Relaxed structures: Fm-3m Cu(110) on P-4m2 InGaP2(100) [zincblende (110)]

8 cells of Cu(110) on 3 of InGaP2(100), with [001] along [011]; the film is strained by −2.1% and −3.3% in the plane and +2.7% along its normal. The learned potential PET-MAD placed the film on the substrate, for up to three pairs of terminations. DFT then relaxed up to 6 Å on each side of the interface, with the rest of the substrate held and the rest of the film rigid, and the same atoms of each slab alone.

The interface (Cu80Ga18In18P36), relaxed in r2SCAN+rVV10:
152
Lattice="3.9847 5.7092 0 -7.9693 5.7092 0 0 0 50.4" pbc="T T F"
P -0.005 1.449 7.451
P -3.989 7.159 7.451
P -0.005 7.159 7.451
Ga -1.996 2.497 8.145
Ga -5.981 8.206 8.145
Ga -1.996 8.206 8.145
In 0.002 0.016 9.588
In -3.983 5.725 9.588
In 0.002 5.725 9.588
P -1.992 4.179 9.762
P 1.992 4.179 9.762
P -1.992 9.888 9.762
P 0.002 1.523 11.671
Ga -1.99 2.837 11.736
P -3.983 7.232 11.671
P 0.002 7.232 11.671
Ga -5.975 8.547 11.736
Ga -1.99 8.547 11.736
In 0 0 13.694
P -1.992 4.161 13.694
P 1.992 4.161 13.694
In -3.985 5.709 13.694
In 0 5.709 13.694
P -1.992 9.87 13.694
P 0 1.548 15.687
Ga -1.992 2.855 15.687
Ga 1.992 2.855 15.687
P -3.985 7.257 15.687
P 0 7.257 15.687
Ga -1.992 8.564 15.687
In 0 0 17.679
P -1.992 4.161 17.679
P 1.992 4.161 17.679
In -3.985 5.709 17.679
In 0 5.709 17.679
P -1.992 9.87 17.679
P 0 1.548 19.671
Ga -1.992 2.855 19.671
Ga 1.992 2.855 19.671
P -3.985 7.257 19.671
P 0 7.257 19.671
Ga -1.992 8.564 19.671
In 0 0 21.664
P -1.992 4.161 21.664
P 1.992 4.161 21.664
In -3.985 5.709 21.664
In 0 5.709 21.664
P -1.992 9.87 21.664
P 0 1.548 23.656
Ga -1.992 2.855 23.656
Ga 1.992 2.855 23.656
P -3.985 7.257 23.656
P 0 7.257 23.656
Ga -1.992 8.564 23.656
P 1.984 4.129 25.639
P -1.995 4.207 25.641
P -1.986 9.855 25.629
In -3.994 11.367 25.594
In -3.999 5.724 25.664
In 0.022 5.719 25.676
P -0.065 1.585 27.495
Ga -1.999 2.934 27.639
Ga -6.004 8.494 27.6
Ga -2.012 8.554 27.615
P -3.971 7.226 27.685
P 0.011 7.301 27.664
In 3.764 5.741 29.42
P -2.086 10.003 29.45
P 1.88 4.018 29.585
In -3.977 5.705 29.761
In 0.408 6.281 29.938
P -2.004 3.748 29.979
Cu 0.059 3.918 31.066
Cu -1.459 1.669 31.334
Cu -3.606 2.9 31.433
Cu -1.742 5.699 31.39
Cu -5.654 8.594 31.492
Cu -5.694 4.244 31.621
Cu -3.591 7.319 31.677
Cu -7.57 5.84 31.814
Cu 0.337 6.433 32.63
Cu 2.291 5.056 32.715
Cu -3.65 5.066 32.807
Cu -1.586 7.87 32.83
Cu 0.38 2.246 32.882
Cu -1.629 3.647 32.854
Cu -5.567 6.526 32.873
Cu -3.667 9.359 32.929
Cu -1.661 1.456 34.028
Cu -3.621 2.909 34.052
Cu -5.623 4.346 34.11
Cu 0.366 4.379 34.055
Cu -1.632 5.774 34.077
Cu -5.62 8.651 34.117
Cu -7.618 5.78 34.196
Cu -3.597 7.214 34.17
Cu 0.356 6.493 35.332
Cu 0.344 2.221 35.399
Cu -1.637 3.623 35.374
Cu -3.62 5.051 35.38
Cu 2.338 5.06 35.376
Cu -5.609 6.494 35.409
Cu -1.615 7.921 35.406
Cu -3.624 9.339 35.447
Cu -1.641 1.486 36.683
Cu -3.621 2.915 36.683
Cu -5.611 4.352 36.704
Cu 0.356 4.358 36.685
Cu -7.613 5.78 36.714
Cu -1.628 5.772 36.685
Cu -3.624 7.192 36.712
Cu -5.625 8.629 36.701
Cu 0.359 2.206 37.995
Cu -1.634 3.633 37.995
Cu -3.626 5.061 37.995
Cu 2.351 5.061 37.995
Cu -5.618 6.488 37.995
Cu 0.359 6.488 37.995
Cu -1.634 7.915 37.995
Cu -3.626 9.342 37.995
Cu -1.634 1.492 39.265
Cu -3.626 2.92 39.265
Cu -5.618 4.347 39.265
Cu 0.359 4.347 39.265
Cu -7.611 5.774 39.265
Cu -1.634 5.774 39.265
Cu -3.626 7.202 39.265
Cu -5.618 8.629 39.265
Cu 0.359 2.205 40.534
Cu -1.633 3.632 40.534
Cu -3.626 5.06 40.534
Cu 2.351 5.06 40.534
Cu -5.618 6.487 40.534
Cu 0.359 6.487 40.534
Cu -1.633 7.914 40.534
Cu -3.626 9.342 40.534
Cu -1.634 1.489 41.845
Cu -3.626 2.917 41.845
Cu -5.619 4.344 41.845
Cu 0.359 4.344 41.845
Cu -7.611 5.771 41.845
Cu -1.634 5.771 41.845
Cu -3.626 7.198 41.845
Cu -5.619 8.626 41.845
Cu 0.358 2.202 43.036
Cu -1.635 3.63 43.036
Cu -3.627 5.057 43.036
Cu 2.35 5.057 43.036
Cu -5.619 6.484 43.036
Cu 0.358 6.484 43.036
Cu -1.635 7.912 43.036
Cu -3.627 9.339 43.036

The strained slab of Fm-3m Cu(110) alone (Cu80), relaxed in r2SCAN+rVV10:
80
Lattice="3.9847 5.7092 0 -7.9693 5.7092 0 0 0 25.6" pbc="T T F"
Cu -1.639 1.482 7.037
Cu -3.631 2.91 7.037
Cu -5.623 4.337 7.037
Cu 0.354 4.337 7.037
Cu -7.616 5.764 7.037
Cu -1.639 5.764 7.037
Cu -3.631 7.192 7.037
Cu -5.623 8.619 7.037
Cu 0.353 2.196 8.236
Cu -1.639 3.623 8.236
Cu -3.631 5.051 8.236
Cu 2.346 5.051 8.236
Cu -5.623 6.478 8.236
Cu 0.353 6.478 8.236
Cu -1.639 7.905 8.236
Cu -3.631 9.333 8.236
Cu -1.639 1.483 9.55
Cu -3.631 2.91 9.55
Cu -5.623 4.337 9.55
Cu 0.354 4.337 9.55
Cu -7.616 5.765 9.55
Cu -1.639 5.764 9.55
Cu -3.631 7.192 9.55
Cu -5.623 8.619 9.55
Cu 0.354 2.196 10.831
Cu -1.639 3.624 10.831
Cu -3.631 5.051 10.831
Cu 2.346 5.051 10.831
Cu -5.623 6.478 10.831
Cu 0.354 6.478 10.831
Cu -1.639 7.906 10.831
Cu -3.631 9.333 10.831
Cu -1.639 1.483 12.146
Cu -3.631 2.91 12.146
Cu -5.623 4.337 12.146
Cu 0.354 4.337 12.146
Cu -7.616 5.765 12.146
Cu -1.639 5.765 12.146
Cu -3.631 7.192 12.146
Cu -5.623 8.619 12.146
Cu 0.354 2.197 13.438
Cu -1.639 3.624 13.438
Cu -3.631 5.051 13.438
Cu 2.346 5.051 13.438
Cu -5.623 6.479 13.438
Cu 0.354 6.478 13.438
Cu -1.639 7.906 13.438
Cu -3.631 9.333 13.438
Cu -1.639 1.483 14.708
Cu -3.631 2.91 14.708
Cu -5.623 4.338 14.708
Cu 0.354 4.338 14.708
Cu -7.616 5.765 14.708
Cu -1.639 5.765 14.708
Cu -3.631 7.192 14.708
Cu -5.623 8.62 14.708
Cu 0.354 2.196 15.977
Cu -1.638 3.623 15.977
Cu -3.631 5.05 15.977
Cu 2.346 5.05 15.977
Cu -5.623 6.478 15.977
Cu 0.354 6.478 15.977
Cu -1.638 7.905 15.977
Cu -3.631 9.332 15.977
Cu -1.639 1.48 17.288
Cu -3.631 2.907 17.288
Cu -5.623 4.334 17.288
Cu 0.353 4.334 17.288
Cu -7.616 5.762 17.288
Cu -1.639 5.762 17.288
Cu -3.631 7.189 17.288
Cu -5.623 8.616 17.288
Cu 0.353 2.193 18.479
Cu -1.64 3.62 18.479
Cu -3.632 5.048 18.479
Cu 2.345 5.048 18.479
Cu -5.624 6.475 18.479
Cu 0.353 6.475 18.479
Cu -1.64 7.902 18.479
Cu -3.632 9.329 18.479

The interface (Cu80Ga18In18P36), relaxed in r2SCAN+rVV10:
152
Lattice="3.9847 5.7092 0 -7.9693 5.7092 0 0 0 50.4" pbc="T T F"
P -1.998 3.951 7.589
P 1.987 3.951 7.589
P -1.998 9.66 7.589
In -3.991 5.305 8.156
In -0.006 5.305 8.156
In -3.991 11.014 8.156
P 0.001 1.534 9.729
Ga -1.99 2.845 9.699
P -3.984 7.243 9.729
P 0.001 7.243 9.729
Ga -5.975 8.554 9.699
Ga -1.99 8.554 9.699
P -1.993 4.134 11.728
P 1.992 4.134 11.728
P -1.993 9.843 11.728
In -3.984 5.697 11.761
In 0.001 5.697 11.761
In -3.984 11.406 11.761
P 0 1.548 13.73
Ga -1.992 2.855 13.73
Ga 1.992 2.855 13.73
P -3.985 7.257 13.73
P 0 7.257 13.73
Ga -1.992 8.564 13.73
In 0 0 15.722
P -1.992 4.161 15.722
P 1.992 4.161 15.722
In -3.985 5.709 15.722
In 0 5.709 15.722
P -1.992 9.87 15.722
P 0 1.548 17.714
Ga -1.992 2.855 17.714
Ga 1.992 2.855 17.714
P -3.985 7.257 17.714
P 0 7.257 17.714
Ga -1.992 8.564 17.714
In 0 0 19.707
P -1.992 4.161 19.707
P 1.992 4.161 19.707
In -3.985 5.709 19.707
In 0 5.709 19.707
P -1.992 9.87 19.707
P 0 1.548 21.699
Ga -1.992 2.855 21.699
Ga 1.992 2.855 21.699
P -3.985 7.257 21.699
P 0 7.257 21.699
Ga -1.992 8.564 21.699
In 0 0 23.691
P -1.992 4.161 23.691
P 1.992 4.161 23.691
In -3.985 5.709 23.691
In 0 5.709 23.691
P -1.992 9.87 23.691
Ga -1.979 2.801 25.609
P -3.998 7.285 25.647
Ga -1.995 8.547 25.645
P 0.023 1.554 25.726
Ga 2.007 2.897 25.727
P 0.013 7.224 25.722
P -1.968 4.19 27.479
In -4.02 5.626 27.514
P -2.122 9.965 27.533
In 0.067 5.625 27.731
P 2.082 4.077 27.825
In -0.095 0.187 27.876
Ga -2.12 8.598 29.396
P -0.08 7.405 29.521
Ga -2.3 3.215 29.573
P -3.709 6.855 29.66
Ga -5.117 8.868 29.979
P -0.596 1.493 30.138
Cu -2.968 5.237 31.211
Cu 3.023 5.255 31.323
Cu 0.998 6.606 31.345
Cu 1.007 2.415 31.424
Cu -0.93 3.889 31.402
Cu -5.047 6.614 31.422
Cu -2.923 9.645 31.416
Cu -0.947 8.163 31.502
Cu -4.968 8.865 32.642
Cu -0.997 1.662 32.682
Cu -2.928 3.188 32.659
Cu -4.949 4.564 32.716
Cu 1.027 4.56 32.706
Cu -0.971 5.968 32.673
Cu -2.978 7.384 32.672
Cu -6.963 5.983 32.758
Cu 1.016 6.716 33.945
Cu 1.014 2.423 33.991
Cu -0.957 3.836 33.967
Cu -2.953 5.282 33.953
Cu 3.007 5.263 33.993
Cu -4.959 6.719 33.96
Cu -0.968 8.119 33.969
Cu -2.98 9.53 33.966
Cu -0.973 1.701 35.246
Cu -2.96 3.137 35.241
Cu -4.955 4.566 35.25
Cu 1.022 4.57 35.27
Cu -6.953 5.976 35.278
Cu -0.972 5.981 35.255
Cu -2.97 7.412 35.253
Cu -4.965 8.837 35.251
Cu 1.019 2.419 36.567
Cu -0.974 3.843 36.561
Cu -2.965 5.271 36.562
Cu 3.008 5.273 36.578
Cu -4.958 6.699 36.56
Cu 1.018 6.704 36.56
Cu -0.972 8.128 36.555
Cu -2.962 9.55 36.561
Cu -0.973 1.704 37.862
Cu -2.966 3.131 37.862
Cu -4.958 4.558 37.862
Cu 1.019 4.558 37.862
Cu -6.95 5.985 37.862
Cu -0.973 5.985 37.862
Cu -2.966 7.413 37.862
Cu -4.958 8.84 37.862
Cu 1.019 2.417 39.131
Cu -0.974 3.845 39.131
Cu -2.966 5.272 39.131
Cu 3.011 5.272 39.131
Cu -4.958 6.699 39.131
Cu 1.019 6.699 39.131
Cu -0.974 8.127 39.131
Cu -2.966 9.554 39.131
Cu -0.973 1.703 40.4
Cu -2.966 3.13 40.4
Cu -4.958 4.557 40.4
Cu 1.019 4.557 40.4
Cu -6.95 5.985 40.4
Cu -0.973 5.985 40.4
Cu -2.965 7.412 40.4
Cu -4.958 8.839 40.4
Cu 1.019 2.414 41.711
Cu -0.974 3.841 41.711
Cu -2.966 5.269 41.711
Cu 3.011 5.269 41.711
Cu -4.958 6.696 41.711
Cu 1.019 6.696 41.711
Cu -0.974 8.123 41.711
Cu -2.966 9.551 41.711
Cu -0.974 1.7 42.903
Cu -2.967 3.127 42.903
Cu -4.959 4.554 42.903
Cu 1.018 4.554 42.903
Cu -6.952 5.982 42.903
Cu -0.975 5.982 42.903
Cu -2.967 7.409 42.903
Cu -4.959 8.836 42.903
